Relaxed structures: Rb5AgSe3

In Rb5AgSe3, every Ag atom was replaced by Na, Cu or Au. Each began in the structure of Rb5AgSe3, and the atoms and the lattice relaxed within its symmetry.

Rb5AuSe3 (P-62m), held on the lattice of Rb5AgSe3, relaxed in PBE:
{"group": "P-62m", "cell": {"a": 9.288, "c": 5.129}, "sites": [["Au", "1a", 0, 0, 0], ["Rb", "2c", "1/3", "2/3", 0], ["Rb", "3g", 0, 0.7426, 0.5], ["Se", "3f", 0, 0.2847, 0]]}
